Relaxed surfaces of Zr2MoN2 (P4/nmm)

Miller indices refer to the conventional cell with roughly a = 3.2 Å, c = 12.4 Å. A slab's termination, or an adsorbate's site, needn't be the most stable one. Unless it was free, the lattice is the bulk crystal's, which may come from another functional.

A (001) slab (2 Mo, 4 N and 4 Zr atoms), relaxed in r2SCAN:
10
Lattice="3.2362 0 0 0 3.2362 0 0 0 25.0847" pbc="T T F"
N 2.427 2.427 7.5
Zr 0.809 0.809 7.638
N 0.809 0.809 9.7
Zr 2.427 2.427 9.906
Mo 0.809 0.809 11.847
Mo 2.427 2.427 13.238
Zr 0.809 0.809 15.179
N 2.427 2.427 15.385
Zr 2.427 2.427 17.446
N 0.809 0.809 17.585
